Relaxed structures from a DFT study of interstitial Ni at the P core of the 30° Shockley partial in GaP (F-43m)

They can include metastable forms and reference structures, such as a clean host or a free molecule. Learned potentials proposed many of the starting structures, and made any amorphous part.

The defect in the perfect supercell (Ga288NiP288, charge +2, net moment 2 μB), relaxed in r2SCAN:
577
Lattice="20.0321 -18.8864 0 20.0321 18.8864 0 0 0 15.4207" pbc="T T T"
Ga 20.034 -18.88 0.001
P 20.032 -16.521 0
Ga 22.258 -15.735 0
P 15.58 -13.373 0
P 22.256 -13.375 0
Ga 17.806 -12.587 0
Ga 24.481 -12.59 0
P 11.129 -10.228 0
P 17.806 -10.227 0
P 24.48 -10.229 0
Ga 13.354 -9.442 0
Ga 20.03 -9.441 0
Ga 26.703 -9.442 0.001
P 13.354 -7.081 0
P 20.032 -7.08 0
Ga 8.903 -6.295 0
Ga 15.579 -6.295 0
Ga 22.256 -6.293 0
Ga 28.93 -6.29 0.002
P 8.902 -3.934 0
P 15.579 -3.933 -0.001
P 22.257 -3.932 -0.001
P 35.615 -3.927 0.002
Ga 4.454 -3.144 0.001
Ga 11.128 -3.149 0
Ga 17.805 -3.148 -0.001
Ga 24.48 -3.145 -0.001
Ga 31.154 -3.14 0.003
P 4.451 -0.785 0
P 11.127 -0.787 0
P 17.805 -0.786 -0.001
P 24.482 -0.785 -0.001
P 37.839 -0.78 0
Ga 6.677 0 0
Ga 13.353 -0.004 0
Ga 20.031 -0.001 -0.001
Ga 26.706 0.003 -0.001
Ga 33.385 0.009 0.002
P 6.676 2.361 0
P 13.353 2.359 0
P 20.032 2.361 0
P 26.709 2.363 -0.001
P 33.386 2.367 0
Ga 8.9 3.145 0
Ga 15.579 3.142 0.001
Ga 22.258 3.147 0
Ga 28.933 3.151 0
Ga 35.612 3.153 0
P 8.9 5.508 0
P 15.581 5.506 0.002
P 22.259 5.509 0.001
P 28.935 5.511 0
Ga 11.123 6.29 0.003
Ga 17.807 6.292 0.001
Ga 24.485 6.296 0
Ga 31.16 6.298 0
P 11.125 8.654 0.001
P 17.808 8.656 0.003
P 24.484 8.657 0.001
Ga 13.346 9.438 0.009
Ga 20.036 9.444 0.002
Ga 26.711 9.444 0
P 13.362 11.801 0.009
P 20.035 11.805 0.004
P 26.709 11.805 0
Ga 15.582 12.603 0.011
Ga 22.262 12.596 0.002
P 22.259 14.955 0.001
Ga 17.809 15.749 0.004
Ga 18.92 -15.733 1.927
P 18.919 -13.374 1.927
P 25.594 -13.377 1.927
Ga 14.467 -12.588 1.927
Ga 21.144 -12.588 1.927
P 14.467 -10.227 1.927
P 21.143 -10.227 1.927
P 27.818 -10.23 1.927
Ga 10.016 -9.442 1.928
Ga 16.692 -9.441 1.927
Ga 23.367 -9.441 1.927
Ga 30.039 -9.444 1.927
P 10.015 -7.081 1.928
P 16.693 -7.08 1.927
P 23.371 -7.08 1.926
P 30.046 -7.082 1.926
Ga 12.241 -6.296 1.928
Ga 18.918 -6.294 1.927
Ga 25.594 -6.292 1.926
Ga 32.264 -6.287 1.928
P 5.564 -3.933 1.927
P 12.241 -3.934 1.927
P 18.918 -3.932 1.927
P 25.595 -3.932 1.926
P 32.274 -3.929 1.926
Ga 7.791 -3.147 1.928
Ga 14.466 -3.149 1.927
Ga 21.143 -3.146 1.927
Ga 27.817 -3.143 1.926
Ga 34.497 -3.137 1.927
P 1.114 -0.782 1.927
P 7.789 -0.786 1.927
P 14.467 -0.787 1.927
P 21.144 -0.785 1.926
P 27.821 -0.784 1.926
P 34.5 -0.779 1.927
Ga 3.34 0.004 1.927
Ga 10.014 -0.002 1.927
Ga 16.692 -0.003 1.927
Ga 23.369 0.001 1.927
Ga 30.044 0.004 1.926
Ga 36.726 0.008 1.927
P 3.338 2.364 1.927
P 10.014 2.36 1.927
P 16.693 2.36 1.927
P 23.37 2.362 1.927
P 30.048 2.364 1.926
P 36.725 2.367 1.927
Ga 5.563 3.149 1.927
Ga 12.239 3.143 1.927
Ga 18.919 3.146 1.927
Ga 25.596 3.149 1.927
Ga 32.272 3.153 1.927
P 12.24 5.506 1.927
P 18.92 5.509 1.927
P 25.597 5.51 1.927
P 32.273 5.513 1.927
Ga 7.785 6.294 1.927
Ga 14.464 6.29 1.927
Ga 21.146 6.295 1.927
Ga 27.822 6.297 1.927
P 14.469 8.653 1.927
P 21.146 8.657 1.927
P 27.822 8.658 1.927
Ga 16.692 9.444 1.927
Ga 23.373 9.445 1.928
P 16.698 11.806 1.928
P 23.371 11.805 1.928
Ga 18.923 12.598 1.929
Ga 25.598 12.593 1.928
P 18.921 14.957 1.927
Ga 21.148 15.745 1.928
Ga 31.153 -3.139 3.849
Ga 13.345 9.439 3.845
P 13.36 11.802 3.845
Ga 15.58 12.603 3.844
Ga 20.034 -18.88 3.854
P 20.032 -16.521 3.855
Ga 22.258 -15.735 3.854
P 15.58 -13.373 3.855
P 22.257 -13.375 3.855
Ga 17.806 -12.587 3.855
Ga 24.481 -12.59 3.854
P 11.129 -10.228 3.855
P 17.806 -10.227 3.855
P 24.48 -10.229 3.854
Ga 13.354 -9.442 3.855
Ga 20.03 -9.441 3.855
Ga 26.703 -9.442 3.853
P 13.354 -7.08 3.855
P 20.032 -7.08 3.854
P 26.708 -7.081 3.855
Ga 8.903 -6.295 3.855
Ga 15.579 -6.295 3.855
Ga 22.256 -6.293 3.854
Ga 28.928 -6.29 3.85
P 8.902 -3.934 3.855
P 15.579 -3.933 3.854
P 22.257 -3.933 3.854
P 28.933 -3.931 3.853
P 35.614 -3.927 3.852
Ga 4.454 -3.144 3.855
Ga 11.128 -3.149 3.855
Ga 17.805 -3.148 3.855
Ga 24.48 -3.145 3.854
P 4.451 -0.784 3.854
P 11.127 -0.787 3.854
P 17.806 -0.785 3.854
P 24.483 -0.785 3.854
P 31.16 -0.781 3.854
P 37.839 -0.78 3.854
Ga 6.677 0.001 3.854
Ga 13.353 -0.004 3.854
Ga 20.031 -0.001 3.854
Ga 26.706 0.003 3.854
Ga 33.384 0.009 3.852
P 6.676 2.362 3.854
P 13.353 2.36 3.854
P 20.032 2.361 3.853
P 26.709 2.363 3.854
P 33.386 2.367 3.854
Ga 8.9 3.145 3.854
Ga 15.579 3.142 3.853
Ga 22.258 3.147 3.854
Ga 28.933 3.15 3.854
Ga 35.612 3.153 3.854
P 8.9 5.508 3.854
P 15.581 5.506 3.852
P 22.259 5.509 3.854
P 28.935 5.511 3.854
Ga 11.122 6.29 3.851
Ga 17.807 6.292 3.853
Ga 24.485 6.296 3.855
Ga 31.16 6.298 3.855
P 11.125 8.654 3.852
P 17.809 8.656 3.851
P 24.484 8.657 3.854
Ga 20.036 9.444 3.854
Ga 26.711 9.444 3.855
P 20.034 11.805 3.854
P 26.708 11.805 3.855
Ga 22.262 12.596 3.855
P 22.259 14.955 3.854
Ga 17.809 15.749 3.851
Ga 32.253 -6.275 5.736
Ga 18.92 -15.734 5.782
P 18.919 -13.374 5.782
P 25.594 -13.377 5.782
Ga 14.467 -12.588 5.782
Ga 21.144 -12.588 5.782
P 14.467 -10.227 5.782
P 21.143 -10.227 5.782
P 27.815 -10.23 5.78
Ga 10.016 -9.442 5.783
Ga 16.693 -9.441 5.783
Ga 23.367 -9.441 5.782
Ga 30.036 -9.446 5.772
P 10.015 -7.081 5.782
P 16.693 -7.08 5.782
P 23.369 -7.081 5.781
P 30.043 -7.084 5.784
Ga 12.241 -6.296 5.783
Ga 18.918 -6.294 5.782
Ga 25.59 -6.292 5.78
P 5.564 -3.933 5.782
P 12.241 -3.933 5.782
P 18.919 -3.933 5.782
P 25.594 -3.932 5.781
P 32.273 -3.923 5.782
Ga 7.791 -3.147 5.782
Ga 14.467 -3.149 5.782
Ga 21.143 -3.147 5.782
Ga 27.815 -3.142 5.78
Ga 34.497 -3.132 5.77
P 1.113 -0.782 5.782
P 7.789 -0.786 5.782
P 14.467 -0.786 5.782
P 21.145 -0.785 5.781
P 27.82 -0.783 5.781
P 34.499 -0.777 5.78
Ga 3.341 0.004 5.782
Ga 10.015 -0.003 5.781
Ga 16.692 -0.003 5.783
Ga 23.369 0.001 5.782
Ga 30.043 0.006 5.78
Ga 36.726 0.008 5.78
P 3.338 2.364 5.782
P 10.014 2.36 5.781
P 16.694 2.362 5.781
P 23.371 2.362 5.781
P 30.047 2.365 5.782
P 36.725 2.367 5.782
Ga 5.563 3.148 5.782
Ga 12.238 3.141 5.78
Ga 18.921 3.143 5.782
Ga 25.596 3.149 5.782
Ga 32.272 3.152 5.782
P 12.238 5.506 5.779
P 18.922 5.507 5.779
P 25.597 5.51 5.782
P 32.273 5.512 5.782
Ga 7.785 6.293 5.78
Ga 14.463 6.283 5.774
Ga 21.149 6.293 5.781
Ga 27.823 6.296 5.782
P 14.474 8.651 5.765
P 21.148 8.656 5.779
P 27.822 8.657 5.782
Ga 16.696 9.44 5.774
Ga 23.376 9.443 5.782
P 16.696 11.801 5.767
P 23.37 11.804 5.782
Ga 18.925 12.602 5.775
Ga 25.599 12.593 5.784
P 18.92 14.958 5.779
Ga 21.15 15.746 5.78
P 20.032 -16.521 7.71
Ga 22.258 -15.736 7.71
P 15.58 -13.374 7.71
P 22.256 -13.375 7.71
Ga 17.806 -12.588 7.71
Ga 24.481 -12.59 7.71
P 11.129 -10.228 7.71
P 17.806 -10.227 7.71
P 24.48 -10.229 7.71
Ga 13.354 -9.442 7.71
Ga 20.031 -9.441 7.71
Ga 26.703 -9.442 7.708
P 13.354 -7.08 7.71
P 20.031 -7.08 7.71
P 26.704 -7.081 7.708
Ga 8.904 -6.295 7.71
Ga 15.58 -6.295 7.71
Ga 22.256 -6.293 7.71
Ga 28.922 -6.287 7.705
P 8.902 -3.933 7.71
P 15.58 -3.933 7.71
P 22.256 -3.933 7.709
P 28.93 -3.93 7.708
P 35.608 -3.91 7.707
Ga 4.456 -3.145 7.71
Ga 11.129 -3.149 7.71
Ga 17.805 -3.148 7.71
Ga 24.48 -3.145 7.709
Ga 31.149 -3.136 7.704
P 4.45 -0.785 7.71
P 11.128 -0.786 7.709
P 17.806 -0.786 7.709
P 24.482 -0.785 7.709
P 31.159 -0.779 7.708
P 37.839 -0.778 7.71
Ga 0.003 0.007 7.708
Ga 6.678 0 7.71
Ga 13.354 -0.005 7.71
Ga 20.032 -0.001 7.709
Ga 26.706 0.004 7.709
Ga 33.383 0.009 7.708
P 6.675 2.361 7.71
P 13.353 2.362 7.708
P 20.033 2.361 7.709
P 26.709 2.363 7.709
P 33.386 2.367 7.71
Ga 8.9 3.143 7.708
Ga 15.58 3.137 7.71
Ga 22.259 3.146 7.709
Ga 28.933 3.151 7.709
Ga 35.612 3.153 7.71
P 8.897 5.506 7.709
P 15.584 5.51 7.702
P 22.26 5.508 7.709
P 28.935 5.511 7.71
Ga 11.12 6.283 7.704
Ga 17.815 6.283 7.708
Ga 24.486 6.295 7.71
Ga 31.16 6.298 7.71
P 11.107 8.649 7.707
P 17.814 8.65 7.695
P 24.485 8.657 7.71
Ga 13.327 9.394 7.667
Ga 20.046 9.436 7.709
Ga 26.712 9.444 7.71
P 13.342 11.803 7.7
P 20.031 11.8 7.701
P 26.709 11.805 7.71
Ga 15.624 12.636 7.676
Ga 22.269 12.597 7.71
P 22.256 14.955 7.709
Ga 17.812 15.752 7.702
Ga 18.92 -15.734 9.638
P 18.919 -13.374 9.637
P 25.593 -13.378 9.637
Ga 14.467 -12.588 9.638
Ga 21.144 -12.588 9.638
P 14.467 -10.227 9.638
P 21.144 -10.228 9.637
P 27.814 -10.231 9.637
Ga 10.017 -9.442 9.638
Ga 16.693 -9.441 9.638
Ga 23.368 -9.441 9.637
Ga 30.034 -9.447 9.637
P 10.015 -7.081 9.638
P 16.693 -7.08 9.637
P 23.369 -7.08 9.637
P 30.029 -7.086 9.635
Ga 12.242 -6.296 9.638
Ga 18.918 -6.294 9.638
Ga 25.592 -6.292 9.637
Ga 32.221 -6.254 9.645
P 5.564 -3.933 9.638
P 12.241 -3.933 9.637
P 18.919 -3.933 9.637
P 25.594 -3.932 9.637
P 32.272 -3.912 9.635
Ga 7.792 -3.147 9.638
Ga 14.467 -3.15 9.638
Ga 21.143 -3.147 9.637
Ga 27.814 -3.141 9.637
Ga 34.496 -3.13 9.637
P 1.11 -0.783 9.638
P 7.79 -0.785 9.637
P 14.467 -0.786 9.637
P 21.145 -0.786 9.637
P 27.82 -0.783 9.637
P 34.499 -0.776 9.637
Ga 3.341 0.002 9.638
Ga 10.016 -0.002 9.638
Ga 16.693 -0.004 9.637
Ga 23.369 0.001 9.637
Ga 30.043 0.006 9.637
Ga 36.727 0.009 9.638
P 3.337 2.362 9.637
P 10.014 2.363 9.637
P 16.694 2.362 9.637
P 23.371 2.362 9.637
P 30.047 2.365 9.637
P 36.725 2.367 9.637
Ga 5.563 3.147 9.638
Ga 12.241 3.138 9.637
Ga 18.922 3.142 9.637
Ga 25.596 3.149 9.637
Ga 32.272 3.152 9.637
P 12.236 5.513 9.637
P 18.923 5.507 9.637
P 25.597 5.51 9.637
P 32.273 5.512 9.637
Ga 14.472 6.241 9.639
Ga 7.785 6.292 9.637
Ga 21.152 6.291 9.638
Ga 27.823 6.297 9.638
P 14.459 8.66 9.637
P 21.149 8.654 9.638
P 27.823 8.658 9.638
Ga 16.745 9.405 9.636
Ga 23.378 9.443 9.638
Ni 14.465 11.065 9.608
P 16.7 11.81 9.639
P 23.371 11.804 9.638
Ga 18.999 12.616 9.645
Ga 25.601 12.593 9.638
P 18.911 14.963 9.638
Ga 21.155 15.745 9.638
Ga 20.035 -18.879 11.567
P 20.032 -16.521 11.565
Ga 22.258 -15.735 11.566
P 15.58 -13.374 11.565
P 22.256 -13.375 11.565
Ga 17.806 -12.588 11.565
Ga 24.481 -12.59 11.566
P 11.129 -10.228 11.565
P 17.806 -10.227 11.565
P 24.48 -10.229 11.565
Ga 13.354 -9.442 11.566
Ga 20.031 -9.441 11.565
Ga 26.703 -9.442 11.567
P 13.354 -7.08 11.565
P 20.031 -7.08 11.565
P 26.705 -7.081 11.565
Ga 8.904 -6.295 11.566
Ga 15.58 -6.295 11.565
Ga 22.256 -6.293 11.565
Ga 28.923 -6.287 11.568
P 8.902 -3.934 11.565
P 15.58 -3.933 11.565
P 22.256 -3.933 11.565
P 28.931 -3.93 11.564
P 35.611 -3.908 11.567
Ga 4.456 -3.145 11.566
Ga 11.129 -3.149 11.565
Ga 17.805 -3.149 11.565
Ga 24.48 -3.145 11.565
Ga 31.149 -3.136 11.568
P 4.45 -0.785 11.566
P 11.128 -0.786 11.565
P 17.806 -0.786 11.565
P 24.482 -0.785 11.565
P 31.159 -0.779 11.565
P 37.839 -0.777 11.566
Ga 6.678 0 11.566
Ga 13.353 -0.005 11.565
Ga 20.032 -0.001 11.565
Ga 26.706 0.004 11.565
Ga 33.384 0.009 11.567
P 6.675 2.361 11.565
P 13.353 2.361 11.566
P 20.033 2.361 11.565
P 26.709 2.363 11.565
P 33.386 2.367 11.565
Ga 8.9 3.143 11.566
Ga 15.58 3.136 11.566
Ga 22.259 3.146 11.565
Ga 28.933 3.151 11.565
Ga 35.612 3.153 11.566
P 8.897 5.506 11.565
P 15.585 5.508 11.573
P 22.26 5.508 11.566
P 28.935 5.511 11.565
Ga 11.12 6.283 11.571
Ga 17.815 6.283 11.567
Ga 24.486 6.295 11.566
Ga 31.16 6.298 11.565
P 11.108 8.649 11.566
P 17.813 8.651 11.579
P 24.485 8.657 11.566
Ga 13.325 9.4 11.609
Ga 20.046 9.435 11.567
Ga 26.712 9.444 11.566
P 13.348 11.802 11.566
P 20.036 11.799 11.581
P 26.709 11.805 11.566
Ga 15.614 12.639 11.607
Ga 22.272 12.596 11.568
P 22.257 14.954 11.567
Ga 17.814 15.754 11.575
Ga 18.92 -15.733 13.493
P 18.919 -13.374 13.493
P 25.594 -13.377 13.493
Ga 14.467 -12.588 13.493
Ga 21.144 -12.588 13.493
P 14.467 -10.227 13.493
P 21.143 -10.227 13.493
P 27.816 -10.23 13.494
Ga 10.016 -9.442 13.493
Ga 16.693 -9.441 13.493
Ga 23.367 -9.441 13.493
Ga 30.036 -9.447 13.502
P 10.015 -7.081 13.493
P 16.693 -7.08 13.493
P 23.369 -7.08 13.492
P 30.047 -7.084 13.487
Ga 12.241 -6.296 13.493
Ga 18.918 -6.294 13.493
Ga 25.591 -6.292 13.494
Ga 32.257 -6.276 13.541
P 5.564 -3.933 13.493
P 12.241 -3.934 13.493
P 18.918 -3.933 13.492
P 25.594 -3.932 13.492
P 32.276 -3.924 13.489
Ga 7.791 -3.147 13.493
Ga 14.466 -3.149 13.493
Ga 21.143 -3.147 13.492
Ga 27.815 -3.142 13.493
Ga 34.499 -3.131 13.505
P 1.113 -0.782 13.494
P 7.789 -0.786 13.493
P 14.467 -0.786 13.493
P 21.144 -0.785 13.492
P 27.82 -0.783 13.492
P 34.499 -0.776 13.494
Ga 3.341 0.004 13.494
Ga 10.015 -0.003 13.494
Ga 16.692 -0.004 13.492
Ga 23.369 0.001 13.492
Ga 30.043 0.006 13.493
Ga 36.727 0.009 13.495
P 3.338 2.364 13.493
P 10.014 2.36 13.493
P 16.694 2.361 13.494
P 23.37 2.362 13.493
P 30.047 2.365 13.492
P 36.725 2.367 13.493
Ga 5.563 3.148 13.493
Ga 12.238 3.141 13.495
Ga 18.921 3.143 13.493
Ga 25.596 3.149 13.493
Ga 32.272 3.152 13.493
P 12.238 5.506 13.495
P 18.922 5.507 13.496
P 25.597 5.51 13.493
P 32.273 5.512 13.493
Ga 7.785 6.293 13.495
Ga 14.463 6.283 13.501
Ga 21.149 6.292 13.494
Ga 27.822 6.297 13.493
P 14.474 8.651 13.508
P 21.148 8.655 13.497
P 27.822 8.658 13.493
Ga 16.696 9.44 13.501
Ga 23.376 9.443 13.494
P 16.698 11.802 13.507
P 23.372 11.804 13.496
Ga 18.926 12.602 13.504
Ga 25.6 12.593 13.494
P 18.921 14.959 13.497
Ga 21.15 15.746 13.496
P 26.709 -7.081 15.418
P 28.934 -3.931 15.418
P 31.161 -0.782 15.418
